Relaxed structures from a DFT study of one NO molecule in fluorosilicate glass (SiOF) with 7% F (modelled as Si36F8O68)

They can include metastable forms, forms that only their symmetry keeps from distorting, and reference structures, such as a clean host or a free molecule. Many lattices were held, and may come from another functional. Learned potentials proposed many of the starting structures, and made any amorphous part.

A cell of the film with one added NO (8 F, 1 N, 69 O and 36 Si atoms, net moment 1 μB), relaxed in r2SCAN+rVV10:
114
Lattice="11.5914 -0.0916 -0.1831 -0.0939 12.4355 0.1593 -0.1826 0.161 11.8605" pbc="T T T"
O 5.003 0.044 -0.005
O 2.024 8.606 0.248
O 10.66 0.773 0.317
F 5.901 7.198 0.269
Si 0.822 7.513 0.252
Si 8.912 4.239 0.383
O 1.437 6.036 0.47
O 8.894 11.138 0.567
Si 10.434 11.601 0.589
Si 2.839 5.313 0.756
Si 7.428 10.533 0.752
O 7.797 3.234 0.978
O 7.522 8.984 1.219
Si 6.234 3.01 1.261
O 2.571 3.811 1.279
O 11.403 7.78 1.271
Si 5.51 0.078 1.537
O 9.49 5.136 1.589
Si 6.572 7.735 1.596
O 6.567 11.381 1.846
O 6.088 1.543 1.88
F 3.587 6.132 1.89
O 11.096 11.191 1.994
F 5.726 4.078 2.311
O 7.395 6.535 2.28
F 0.882 2.247 2.466
O 5.418 8.184 2.629
Si 2.149 3.171 2.693
O 4.185 12.269 2.714
Si 8.784 5.928 2.819
Si 11.223 7.689 2.878
O 3.367 2.271 3.234
O 9.757 7.131 3.242
Si 10.732 10.656 3.466
O 11.264 9.139 3.558
Si 3.69 0.777 3.741
O 1.762 4.341 3.711
O 0.771 6.809 3.676
O 9.14 10.852 3.748
O 8.571 4.976 4.111
Si 5.274 7.885 4.204
O 2.32 0.142 4.263
Si 0.954 5.455 4.539
F 5.326 6.329 4.494
O 11.108 4.774 4.761
O 3.874 8.443 4.75
O -0.103 11.561 4.815
O 6.816 11.74 4.784
O 4.783 0.811 4.935
O 6.519 8.584 4.963
Si 8.365 11.365 5.084
Si 9.609 4.433 5.244
N 5.788 3.562 5.321
O 9.458 2.833 5.351
Si 1.383 11.64 5.413
O 9.234 0.203 5.521
O 2.024 10.162 5.472
Si 5.526 12.011 5.723
O 4.571 10.717 5.836
O 1.813 5.787 5.862
Si 3.459 9.545 5.856
O 8.34 10.126 6.138
Si 9.611 1.549 6.314
O 6.255 3.904 6.335
Si 7.438 8.797 6.266
O 8.366 7.511 6.443
O 9.348 5.123 6.687
O 11.126 1.502 6.885
O 1.374 12.264 6.896
O 2.989 3.81 7.224
O 6.035 12.376 7.208
Si 2.197 5.212 7.309
O 3.365 8.854 7.304
O 8.56 1.695 7.515
Si 8.922 6.445 7.512
F 6.5 8.962 7.534
Si 0.72 0.78 7.809
O 4.389 1.66 7.891
F 0.853 4.939 8.121
O 3.056 6.333 8.091
Si 3.182 2.632 8.331
O 10.159 7.114 8.29
O 1.038 7.991 8.278
Si 5.485 0.584 8.378
O 1.818 1.781 8.433
Si 2.655 7.882 8.369
O 7.757 6.123 8.583
Si 8.057 2.026 8.991
Si 11.268 8.045 8.962
O 10.858 9.624 8.993
O -0.03 12.286 9.116
O 7.844 3.599 9.163
O 6.657 1.267 9.256
O 4.705 11.885 9.469
O 3.575 3.331 9.731
Si 7.313 5.028 9.67
O 5.703 4.996 9.8
O 3.12 8.307 9.851
Si 0.059 10.913 9.949
O 9.156 1.533 10.06
O 1.616 10.474 10.101
F 0.071 2.363 10.472
Si 4.52 4.273 10.635
O -0.116 7.68 10.688
Si 2.622 9.459 10.873
Si 4.947 11.399 10.987
Si 10.299 2.069 11.062
O 8.04 5.325 11.1
O 6.447 10.813 11.198
O 11.023 11.043 11.232
O 3.586 5.403 11.312
O 3.898 10.255 11.411
O 9.94 3.515 11.662
O 5.197 3.342 11.775

A cell of the film with one added NO (8 F, 1 N, 69 O and 36 Si atoms, net moment 1 μB), relaxed in r2SCAN+rVV10:
114
Lattice="11.5914 -0.0916 -0.1831 -0.0939 12.4355 0.1593 -0.1826 0.161 11.8605" pbc="T T T"
O 5.008 0.038 -0.019
O 2.033 8.604 0.25
O 10.656 0.774 0.322
F 5.9 7.194 0.27
Si 0.827 7.515 0.255
Si 8.911 4.24 0.382
O 1.438 6.038 0.479
O 8.9 11.131 0.572
Si 10.438 11.602 0.595
Si 7.433 10.528 0.75
Si 2.843 5.315 0.756
O 7.794 3.233 0.97
O 7.525 8.979 1.216
Si 6.233 3.008 1.258
O 2.578 3.812 1.276
O 11.406 7.787 1.272
Si 5.509 0.072 1.525
O 9.49 5.129 1.594
Si 6.574 7.732 1.595
O 6.566 11.376 1.839
O 6.088 1.537 1.868
F 3.599 6.131 1.887
O 11.099 11.196 2.002
F 5.731 4.064 2.324
O 7.395 6.531 2.281
F 0.883 2.254 2.464
O 5.421 8.187 2.628
Si 2.154 3.172 2.69
O 4.18 12.265 2.698
Si 8.784 5.926 2.82
Si 11.223 7.691 2.878
O 3.368 2.268 3.229
O 9.757 7.132 3.237
Si 10.735 10.657 3.472
O 11.265 9.14 3.562
Si 3.69 0.77 3.73
O 1.774 4.344 3.708
O 0.769 6.807 3.675
O 9.142 10.852 3.755
O 8.571 4.978 4.115
Si 5.267 7.89 4.202
O 2.321 0.134 4.254
Si 0.953 5.451 4.534
F 5.305 6.335 4.495
O 11.109 4.758 4.745
O 3.867 8.459 4.739
O -0.105 11.563 4.823
O 6.817 11.732 4.783
O 4.786 0.803 4.92
O 6.511 8.581 4.969
Si 8.365 11.36 5.091
Si 9.611 4.43 5.243
O 5.74 3.582 5.347
O 9.45 2.831 5.353
Si 1.383 11.647 5.417
O 9.226 0.199 5.536
O 2.021 10.168 5.492
Si 5.526 12.01 5.719
O 4.57 10.718 5.847
O 1.803 5.786 5.863
Si 3.458 9.548 5.859
O 8.338 10.119 6.142
Si 9.601 1.55 6.321
N 6.277 3.954 6.309
Si 7.437 8.789 6.269
O 8.365 7.501 6.437
O 9.376 5.126 6.688
O 11.113 1.506 6.899
O 1.376 12.288 6.892
O 2.986 3.808 7.217
O 6.039 12.386 7.201
Si 2.191 5.208 7.308
O 3.372 8.842 7.3
O 8.544 1.709 7.517
Si 8.93 6.443 7.511
F 6.505 8.949 7.542
Si 0.716 0.79 7.815
O 4.373 1.647 7.886
F 0.849 4.933 8.123
O 3.052 6.327 8.091
Si 3.179 2.634 8.328
O 10.159 7.125 8.29
O 1.039 7.994 8.277
Si 5.479 0.582 8.372
O 1.809 1.795 8.441
Si 2.655 7.878 8.368
O 7.766 6.117 8.581
Si 8.047 2.026 8.998
Si 11.272 8.049 8.965
O 10.864 9.627 9.002
O -0.022 12.285 9.119
O 7.85 3.599 9.188
O 6.64 1.277 9.255
O 4.712 11.871 9.459
O 3.584 3.336 9.722
Si 7.317 5.033 9.676
O 5.707 5.006 9.804
O 3.121 8.302 9.849
Si 0.068 10.916 9.956
O 9.142 1.516 10.064
O 1.624 10.475 10.107
F 0.053 2.351 10.457
Si 4.521 4.281 10.632
O -0.108 7.679 10.689
Si 2.63 9.455 10.873
Si 4.957 11.391 10.978
Si 10.287 2.063 11.06
O 8.042 5.338 11.106
O 6.459 10.811 11.191
O 11.034 11.047 11.24
O 3.581 5.409 11.305
O 3.911 10.245 11.406
O 9.934 3.513 11.653
O 5.19 3.351 11.777

A cell of the film with one added NO (8 F, 1 N, 69 O and 36 Si atoms, net moment 1 μB), relaxed in r2SCAN+rVV10:
114
Lattice="11.5914 -0.0916 -0.1831 -0.0939 12.4355 0.1593 -0.1826 0.161 11.8605" pbc="T T T"
O 5.091 0.051 -0.039
O 2.034 8.619 0.24
O 10.669 0.763 0.307
F 5.9 7.191 0.277
Si 0.827 7.532 0.261
Si 8.916 4.266 0.393
O 1.438 6.053 0.475
O 8.924 11.104 0.533
N 2.114 0.561 0.595
Si 10.458 11.587 0.578
Si 7.458 10.506 0.735
Si 2.829 5.309 0.753
O 7.784 3.305 1.022
O 7.542 8.963 1.219
Si 6.23 3.023 1.288
O 2.531 3.813 1.278
O 11.423 7.804 1.29
Si 5.566 0.075 1.513
O 9.521 5.174 1.577
Si 6.578 7.726 1.602
O 6.613 11.371 1.827
O 6.138 1.537 1.872
F 3.601 6.116 1.88
O 11.098 11.183 1.994
O 7.397 6.521 2.283
F 5.683 4.04 2.368
F 0.82 2.314 2.533
O 5.428 8.187 2.634
Si 2.134 3.183 2.705
O 4.218 12.265 2.663
Si 8.8 5.94 2.816
Si 11.231 7.702 2.895
O 3.343 2.252 3.208
O 9.757 7.153 3.246
Si 10.735 10.663 3.471
O 11.274 9.149 3.58
Si 3.69 0.754 3.69
O 1.817 4.367 3.734
O 0.767 6.811 3.696
O 9.14 10.854 3.747
O 8.597 4.974 4.097
O 2.331 0.079 4.191
Si 5.259 7.882 4.207
F 5.29 6.327 4.488
Si 0.968 5.457 4.556
O 3.857 8.456 4.736
O 11.129 4.742 4.76
O -0.108 11.578 4.82
O 6.803 11.73 4.759
O 4.773 0.803 4.893
O 6.499 8.569 4.984
Si 8.351 11.364 5.075
Si 9.622 4.43 5.239
O 9.435 2.836 5.362
Si 1.389 11.646 5.396
O 9.207 0.207 5.518
O 2.003 10.159 5.507
Si 5.513 12.012 5.697
O 4.556 10.72 5.83
O 1.799 5.802 5.893
Si 3.449 9.545 5.857
O 8.322 10.131 6.134
Si 9.598 1.546 6.315
Si 7.432 8.796 6.274
O 8.379 7.523 6.447
O 9.356 5.133 6.676
O 11.117 1.5 6.866
O 1.41 12.328 6.854
O 2.999 3.817 7.23
O 6.029 12.386 7.179
Si 2.205 5.217 7.331
O 3.377 8.843 7.302
O 8.569 1.683 7.538
Si 8.934 6.451 7.51
F 6.508 8.956 7.553
Si 0.723 0.795 7.787
O 4.335 1.616 7.869
O 3.076 6.332 8.109
F 0.873 4.939 8.161
Si 5.461 0.572 8.35
Si 3.172 2.628 8.329
O 10.175 7.108 8.292
O 1.059 7.983 8.309
O 1.786 1.816 8.436
Si 2.677 7.882 8.383
O 7.762 6.127 8.576
Si 8.024 2.027 8.994
Si 11.277 8.044 8.973
O 10.866 9.622 8.988
O 7.841 3.607 9.149
O -0.014 12.271 9.076
O 6.606 1.297 9.228
O 4.727 11.851 9.447
O 3.607 3.31 9.726
Si 7.32 5.037 9.67
O 5.711 5 9.816
O 3.162 8.315 9.857
Si 0.081 10.911 9.928
O 9.065 1.515 10.111
O 1.634 10.459 10.068
F -0.026 2.365 10.401
Si 4.525 4.268 10.641
O -0.127 7.693 10.705
Si 2.64 9.466 10.868
Si 4.983 11.385 10.969
Si 10.245 2.059 11.062
O 8.059 5.337 11.091
O 6.469 10.767 11.181
O 11.065 11.05 11.22
O 2.104 0.775 11.305
O 3.566 5.387 11.302
O 3.897 10.285 11.421
O 9.918 3.502 11.682
O 5.193 3.355 11.801

A cell of the film with one added NO (8 F, 1 N, 69 O and 36 Si atoms, net moment 1 μB), relaxed in r2SCAN+rVV10:
114
Lattice="11.5914 -0.0916 -0.1831 -0.0939 12.4355 0.1593 -0.1826 0.161 11.8605" pbc="T T T"
O 4.957 0.024 0.043
O 10.722 0.747 0.242
F 5.989 7.216 0.219
Si 0.806 7.486 0.229
O 2.039 8.542 0.228
Si 8.914 4.214 0.393
O 1.392 5.995 0.445
O 8.88 11.183 0.588
Si 10.438 11.588 0.569
Si 2.807 5.301 0.75
Si 7.425 10.558 0.812
O 7.794 3.203 0.969
Si 6.227 3.013 1.259
O 2.567 3.793 1.268
O 11.401 7.771 1.256
O 7.546 9.009 1.273
Si 5.483 0.081 1.578
O 9.484 5.108 1.604
Si 6.596 7.739 1.582
O 6.054 1.554 1.89
F 3.525 6.132 1.895
O 6.557 11.402 1.901
O 11.094 11.202 1.984
F 5.746 4.089 2.313
O 7.402 6.538 2.285
F 0.905 2.196 2.444
O 5.385 8.156 2.563
Si 2.14 3.157 2.683
Si 8.786 5.918 2.826
O 4.167 12.279 2.77
Si 11.224 7.689 2.865
O 9.764 7.121 3.236
O 3.373 2.299 3.258
O 11.255 9.144 3.538
Si 10.733 10.665 3.456
O 1.703 4.327 3.677
O 0.775 6.817 3.672
Si 3.693 0.81 3.79
O 9.143 10.868 3.752
O 8.579 4.968 4.12
Si 5.252 7.874 4.144
O 2.321 0.204 4.341
Si 0.955 5.461 4.533
F 5.27 6.325 4.455
O 3.876 8.475 4.707
O 11.112 4.812 4.806
O -0.097 11.572 4.798
O 6.826 11.771 4.802
O 6.535 8.556 4.861
O 4.804 0.849 4.966
Si 8.366 11.363 5.094
O 9.494 2.822 5.346
Si 9.614 4.428 5.257
Si 1.373 11.655 5.434
O 2.028 10.183 5.456
O 9.247 0.178 5.567
Si 5.531 12.031 5.739
O 1.864 5.774 5.827
Si 3.465 9.562 5.827
O 4.572 10.736 5.81
O 8.312 10.096 6.118
Si 7.404 8.763 6.197
Si 9.604 1.547 6.333
O 8.329 7.483 6.426
O 9.314 5.1 6.704
O 11.1 1.498 6.948
O 1.321 12.233 6.933
O 3.036 3.801 7.204
O 6.026 12.35 7.239
Si 2.249 5.208 7.279
O 3.37 8.857 7.268
F 6.399 8.915 7.415
O 8.512 1.735 7.492
Si 8.913 6.445 7.508
Si 0.712 0.783 7.847
O 4.394 1.64 7.926
F 0.903 4.94 8.092
O 3.113 6.33 8.056
O 10.168 7.136 8.238
Si 3.196 2.635 8.329
O 1.07 7.934 8.259
Si 2.688 7.873 8.341
Si 5.488 0.563 8.412
O 1.825 1.797 8.418
O 7.774 6.141 8.612
Si 11.297 8.034 8.926
O 10.951 9.625 8.927
Si 8.042 2.035 8.986
N 8.374 11.018 9.053
O 7.809 3.606 9.166
O 0.004 12.311 9.193
O 6.657 1.26 9.283
O 8.176 9.903 9.32
O 4.71 11.869 9.512
O 3.576 3.356 9.723
Si 7.312 5.041 9.689
O 5.701 5.03 9.817
O 3.148 8.313 9.819
O 9.17 1.552 10.027
Si 0.084 10.9 9.96
O 1.641 10.479 10.144
F 0.074 2.421 10.42
Si 4.515 4.294 10.638
O -0.13 7.678 10.662
Si 2.639 9.43 10.876
Si 10.32 2.073 11.025
Si 4.93 11.387 11.034
O 8.048 5.312 11.117
O 10.984 10.956 11.228
O 3.575 5.418 11.319
O 6.432 10.826 11.268
O 3.909 10.214 11.443
O 9.946 3.494 11.675
O 5.189 3.357 11.774

A cell of the film with one added NO (8 F, 1 N, 69 O and 36 Si atoms, net moment 1 μB), relaxed in r2SCAN+rVV10:
114
Lattice="11.5914 -0.0916 -0.1831 -0.0939 12.4355 0.1593 -0.1826 0.161 11.8605" pbc="T T T"
O 4.963 0.021 0.037
O 10.727 0.755 0.24
F 5.98 7.218 0.223
Si 0.81 7.479 0.237
O 2.039 8.54 0.226
Si 8.914 4.218 0.394
O 1.399 5.991 0.463
O 8.887 11.187 0.58
Si 10.443 11.596 0.57
Si 2.815 5.295 0.76
Si 7.435 10.553 0.79
O 7.797 3.207 0.977
Si 6.23 3.009 1.258
O 2.575 3.788 1.278
O 11.403 7.77 1.26
O 7.554 9.006 1.258
Si 5.491 0.076 1.572
O 9.486 5.115 1.602
Si 6.598 7.743 1.58
O 6.061 1.549 1.885
F 3.542 6.127 1.898
O 6.564 11.395 1.882
O 11.098 11.214 1.987
F 5.738 4.083 2.31
O 7.402 6.54 2.283
F 0.9 2.203 2.459
O 5.398 8.17 2.57
Si 2.142 3.157 2.694
Si 8.785 5.921 2.826
O 4.177 12.276 2.765
Si 11.222 7.692 2.869
O 9.762 7.123 3.24
O 3.369 2.291 3.268
O 11.251 9.149 3.534
Si 10.73 10.671 3.454
O 1.711 4.334 3.684
O 0.773 6.822 3.68
O 9.139 10.878 3.741
Si 3.694 0.8 3.788
O 8.577 4.968 4.118
Si 5.255 7.878 4.148
O 2.324 0.181 4.329
F 5.271 6.327 4.447
Si 0.952 5.463 4.537
O 3.872 8.472 4.702
O 11.109 4.809 4.803
O -0.101 11.57 4.804
O 6.819 11.761 4.802
O 6.528 8.556 4.883
O 4.799 0.84 4.969
Si 8.364 11.363 5.087
Si 9.61 4.431 5.258
O 9.488 2.825 5.351
Si 1.372 11.646 5.433
O 2.019 10.17 5.468
O 9.239 0.185 5.556
Si 5.526 12.022 5.741
O 1.853 5.776 5.837
Si 3.461 9.552 5.829
O 4.564 10.73 5.815
O 8.326 10.093 6.102
Si 7.408 8.773 6.213
Si 9.599 1.546 6.331
O 8.325 7.487 6.437
O 9.312 5.105 6.703
O 11.096 1.493 6.946
O 1.326 12.236 6.929
O 3.014 3.793 7.209
O 6.021 12.344 7.24
Si 2.232 5.202 7.287
O 3.372 8.839 7.266
F 6.406 8.946 7.432
O 8.51 1.728 7.496
Si 8.909 6.446 7.514
Si 0.707 0.776 7.845
O 4.384 1.637 7.92
F 0.883 4.937 8.097
O 3.098 6.318 8.07
O 10.169 7.127 8.245
Si 3.185 2.628 8.333
O 1.068 7.946 8.27
Si 2.687 7.866 8.346
Si 5.478 0.562 8.408
O 1.818 1.784 8.43
O 7.769 6.139 8.615
Si 11.294 8.023 8.939
Si 8.035 2.033 8.987
O 10.934 9.615 8.957
O 8.322 11.133 8.971
O 7.8 3.604 9.162
O -0.01 12.292 9.181
O 6.649 1.257 9.279
N 8.366 10.004 9.259
O 4.702 11.867 9.508
O 3.574 3.348 9.725
Si 7.306 5.039 9.689
O 5.694 5.028 9.815
O 3.156 8.307 9.821
O 9.159 1.556 10.033
Si 0.093 10.895 9.969
O 1.648 10.469 10.134
F 0.063 2.425 10.407
Si 4.514 4.288 10.638
O -0.126 7.659 10.67
Si 2.645 9.423 10.876
Si 10.316 2.079 11.023
Si 4.932 11.383 11.029
O 8.042 5.31 11.117
O 6.436 10.817 11.246
O 11.004 10.965 11.238
O 3.573 5.409 11.322
O 3.911 10.212 11.443
O 9.947 3.5 11.675
O 5.196 3.351 11.77

A cell of the film with one added NO (8 F, 1 N, 69 O and 36 Si atoms, net moment 1 μB), relaxed in r2SCAN+rVV10:
114
Lattice="11.5914 -0.0916 -0.1831 -0.0939 12.4355 0.1593 -0.1826 0.161 11.8605" pbc="T T T"
O 4.978 0.027 0.002
Si 0.82 7.511 0.239
O 2.03 8.595 0.236
O 10.761 0.738 0.251
F 5.931 7.223 0.265
Si 8.912 4.233 0.402
O 1.433 6.031 0.454
O 8.894 11.185 0.558
Si 10.454 11.578 0.574
Si 2.853 5.342 0.738
Si 7.437 10.557 0.753
O 7.763 3.267 0.988
O 7.549 9.009 1.222
Si 6.205 3.025 1.269
O 2.628 3.837 1.264
O 11.402 7.774 1.262
Si 5.496 0.078 1.54
O 9.487 5.151 1.592
Si 6.592 7.762 1.596
O 6.57 11.397 1.848
O 6.059 1.551 1.869
F 3.589 6.181 1.865
O 11.076 11.18 1.999
F 0.984 2.161 2.322
F 5.7 4.075 2.339
O 7.399 6.557 2.29
Si 2.179 3.148 2.645
O 5.433 8.219 2.62
O 9.03 1.186 2.661
O 4.181 12.265 2.732
Si 8.784 5.936 2.826
N 9.864 1.965 2.903
Si 11.232 7.674 2.87
O 3.406 2.289 3.228
O 9.761 7.137 3.25
Si 10.748 10.632 3.475
O 0.761 6.761 3.65
O 11.309 9.124 3.554
O 1.689 4.271 3.669
Si 3.711 0.796 3.756
O 9.16 10.785 3.8
O 8.571 4.969 4.109
Si 5.278 7.909 4.192
O 2.336 0.198 4.31
Si 0.935 5.408 4.515
F 5.321 6.354 4.474
O 3.878 8.473 4.734
O 11.096 4.747 4.786
O -0.083 11.569 4.798
O 6.843 11.758 4.792
O 4.82 0.834 4.933
O 6.519 8.605 4.963
Si 8.382 11.354 5.11
Si 9.59 4.43 5.259
O 9.403 2.836 5.415
Si 1.389 11.667 5.424
O 9.262 0.191 5.54
O 2.042 10.195 5.47
Si 5.548 12.029 5.726
O 1.831 5.744 5.812
Si 3.473 9.569 5.848
O 4.588 10.737 5.833
O 8.312 10.141 6.193
Si 7.417 8.805 6.282
Si 9.603 1.535 6.353
O 8.353 7.523 6.448
O 9.323 5.134 6.692
O 11.119 1.518 6.918
O 1.344 12.263 6.918
O 2.991 3.8 7.215
O 6.041 12.383 7.221
Si 2.204 5.205 7.276
O 3.371 8.867 7.291
Si 8.914 6.46 7.515
F 6.462 8.938 7.542
O 8.556 1.631 7.562
Si 0.709 0.787 7.837
O 4.364 1.644 7.891
O 3.064 6.336 8.044
F 0.855 4.951 8.087
Si 3.175 2.633 8.333
O 10.164 7.119 8.277
Si 2.661 7.881 8.344
O 1.044 7.983 8.256
Si 5.467 0.58 8.383
O 1.81 1.788 8.453
O 7.758 6.139 8.595
Si 11.278 8.046 8.943
Si 8.027 2.018 9.014
O 10.875 9.626 8.961
O 7.846 3.603 9.123
O -0.033 12.295 9.155
O 6.612 1.29 9.276
O 4.697 11.874 9.471
O 3.578 3.346 9.723
Si 7.327 5.026 9.668
O 5.718 4.994 9.803
O 3.12 8.292 9.832
Si 0.068 10.898 9.948
O 9.084 1.53 10.126
O 1.628 10.467 10.092
F -0.011 2.424 10.366
Si 4.519 4.29 10.629
O -0.113 7.688 10.672
Si 2.63 9.443 10.86
Si 4.944 11.39 10.989
Si 10.289 2.063 11.052
O 8.074 5.305 11.088
O 6.452 10.827 11.201
O 11.024 10.965 11.239
O 3.593 5.44 11.287
O 3.91 10.228 11.402
O 9.938 3.478 11.725
O 5.17 3.363 11.784

A cell of the film with one added NO (8 F, 1 N, 69 O and 36 Si atoms, net moment 1 μB), relaxed in r2SCAN+rVV10:
114
Lattice="11.5914 -0.0916 -0.1831 -0.0939 12.4355 0.1593 -0.1826 0.161 11.8605" pbc="T T T"
O 4.986 0.028 0.014
O 10.783 0.735 0.22
Si 0.816 7.504 0.24
O 2.033 8.581 0.233
F 5.94 7.214 0.256
Si 8.916 4.246 0.382
O 1.419 6.021 0.46
O 8.903 11.174 0.544
Si 10.46 11.581 0.564
Si 2.834 5.323 0.747
Si 7.445 10.553 0.75
O 7.753 3.288 0.959
O 7.553 9.003 1.218
Si 6.201 3.027 1.257
O 2.591 3.819 1.275
O 11.403 7.774 1.264
Si 5.517 0.078 1.548
O 9.494 5.141 1.589
Si 6.598 7.754 1.589
O 6.094 1.551 1.866
F 3.575 6.156 1.875
O 6.585 11.392 1.851
O 11.079 11.201 1.997
F 5.692 4.071 2.33
O 7.405 6.548 2.283
F 0.943 2.2 2.435
O 5.432 8.207 2.607
N 9.053 1.192 2.685
O 9.763 2.114 2.69
Si 2.177 3.161 2.682
O 4.204 12.273 2.744
Si 8.788 5.926 2.823
Si 11.229 7.679 2.872
O 3.408 2.287 3.234
O 9.762 7.129 3.25
O 11.292 9.133 3.547
Si 10.748 10.646 3.47
O 1.751 4.314 3.703
O 0.762 6.779 3.665
Si 3.72 0.797 3.766
O 9.161 10.819 3.79
O 8.576 4.954 4.101
Si 5.272 7.901 4.181
O 2.347 0.189 4.314
Si 0.942 5.426 4.53
F 5.302 6.346 4.464
O 3.876 8.477 4.721
O 11.103 4.73 4.758
O -0.077 11.576 4.793
O 6.845 11.763 4.804
O 4.823 0.837 4.948
O 6.518 8.588 4.95
Si 8.385 11.359 5.114
Si 9.601 4.414 5.249
O 9.418 2.824 5.418
Si 1.392 11.666 5.429
O 2.039 10.191 5.481
O 9.275 0.173 5.579
Si 5.549 12.027 5.736
Si 3.474 9.564 5.846
O 4.588 10.733 5.832
O 1.796 5.772 5.853
O 8.321 10.123 6.17
Si 7.423 8.79 6.264
Si 9.6 1.535 6.368
O 8.361 7.509 6.429
O 9.343 5.128 6.68
O 11.112 1.521 6.945
O 1.338 12.267 6.919
O 2.973 3.797 7.208
O 6.036 12.37 7.235
Si 2.194 5.207 7.3
O 3.378 8.852 7.284
Si 8.922 6.451 7.501
F 6.473 8.925 7.527
O 8.537 1.646 7.563
Si 0.707 0.785 7.848
O 4.361 1.642 7.882
F 0.859 4.947 8.132
O 3.071 6.327 8.064
Si 3.172 2.632 8.325
O 10.167 7.114 8.27
Si 2.672 7.876 8.35
O 1.054 7.976 8.266
Si 5.457 0.579 8.389
O 1.813 1.781 8.461
O 7.759 6.131 8.575
Si 11.281 8.039 8.943
Si 8.014 2.02 9.02
O 10.88 9.619 8.96
O 7.836 3.604 9.145
O -0.028 12.288 9.165
O 6.598 1.294 9.282
O 4.684 11.878 9.483
O 3.583 3.354 9.708
Si 7.327 5.038 9.668
O 5.718 5.009 9.823
O 3.139 8.296 9.832
Si 0.073 10.888 9.952
O 9.072 1.52 10.124
O 1.634 10.458 10.092
F -0.029 2.439 10.329
Si 4.514 4.291 10.629
O -0.118 7.68 10.674
Si 2.636 9.438 10.864
Si 10.285 2.064 11.033
Si 4.942 11.391 10.999
O 8.088 5.336 11.078
O 6.45 10.825 11.202
O 11.035 10.948 11.244
O 3.577 5.424 11.298
O 3.908 10.23 11.416
O 9.931 3.482 11.7
O 5.152 3.348 11.78

A cell of the film with one added NO (8 F, 1 N, 69 O and 36 Si atoms, net moment 1 μB), relaxed in r2SCAN+rVV10:
114
Lattice="11.5914 -0.0916 -0.1831 -0.0939 12.4355 0.1593 -0.1826 0.161 11.8605" pbc="T T T"
O 5.421 3.308 0.023
O 10.57 0.773 0.339
F 5.867 7.16 0.327
Si 0.868 7.542 0.283
O 2.082 8.622 0.298
Si 8.92 4.243 0.4
O 1.465 6.062 0.514
O 8.93 11.052 0.594
Si 10.438 11.601 0.628
Si 2.868 5.319 0.717
Si 7.445 10.487 0.744
O 7.834 3.257 1.074
O 2.592 3.796 1.17
O 7.506 8.946 1.23
Si 6.271 3.023 1.349
O 11.431 7.821 1.281
Si 5.53 0.068 1.465
O 9.542 5.162 1.568
Si 6.567 7.7 1.637
O 6.569 11.358 1.805
O 6.111 1.516 1.857
F 3.663 6.07 1.865
O 11.111 11.248 2.046
F 0.755 2.32 2.256
O 7.423 6.508 2.292
Si 2.066 3.159 2.545
F 5.771 3.99 2.495
O 4.157 12.245 2.578
O 5.439 8.147 2.699
Si 8.831 5.93 2.813
Si 11.259 7.717 2.888
O 3.205 2.173 3.105
O 9.799 7.136 3.24
O 1.697 4.363 3.546
Si 10.723 10.675 3.498
Si 3.616 0.699 3.622
O 11.268 9.164 3.57
O 0.844 6.873 3.68
O 9.125 10.853 3.749
O 8.628 4.971 4.1
Si 5.292 7.86 4.276
O 2.218 12.373 4.31
Si 1.014 5.484 4.49
F 5.362 6.31 4.576
O 6.785 11.747 4.718
O 4.724 0.805 4.804
O 11.15 4.92 4.786
O 3.881 8.408 4.812
O -0.137 11.544 4.893
O 6.518 8.588 5.037
Si 8.332 11.4 5.059
Si 9.672 4.485 5.252
N 1.143 2.663 5.373
O 9.592 2.88 5.353
Si 1.38 11.573 5.424
O 9.186 0.267 5.454
O 1.982 10.081 5.532
O 2.19 2.214 5.628
Si 5.484 12.04 5.637
O 1.982 5.69 5.766
O 4.531 10.745 5.782
Si 3.459 9.543 5.88
O 8.313 10.197 6.155
Si 9.637 1.567 6.283
Si 7.449 8.847 6.323
O 8.409 7.585 6.514
O 9.346 5.163 6.689
O 11.13 1.415 6.893
O 1.43 12.256 6.889
O 6.012 12.428 7.11
Si 2.264 5.246 7.286
O 3.106 3.888 7.404
O 3.42 8.93 7.366
O 8.574 1.754 7.467
Si 8.945 6.474 7.546
F 6.526 9.015 7.602
Si 0.757 0.747 7.822
O 4.374 1.636 7.919
F 0.859 5.01 8.003
O 3.069 6.408 8.054
Si 5.503 0.568 8.329
O 10.195 7.108 8.338
O 1.057 8.055 8.281
O 1.813 1.804 8.436
Si 3.205 2.626 8.414
Si 2.674 7.939 8.388
O 7.776 6.129 8.608
Si 8.076 2.03 8.954
Si 11.298 8.063 8.99
O 10.863 9.634 9.054
O 0.023 12.267 9.139
O 6.688 1.244 9.197
O 7.85 3.597 9.162
O 4.782 11.819 9.401
Si 7.312 5.021 9.677
O 5.699 4.966 9.775
O 3.623 3.216 9.859
O 3.132 8.303 9.886
O 9.185 1.526 10.008
Si 0.09 10.912 9.998
O 1.645 10.47 10.143
F 0.091 2.313 10.531
Si 4.539 4.272 10.668
O -0.047 7.696 10.708
Si 2.664 9.466 10.909
Si 5.019 11.377 10.933
Si 10.284 2.055 11.063
O 8.006 5.306 11.123
O 3.574 5.436 11.243
O 6.508 10.77 11.165
O 11.076 11.075 11.284
O 3.952 10.266 11.407
O 9.92 3.511 11.634
O 4.913 0.222 11.759
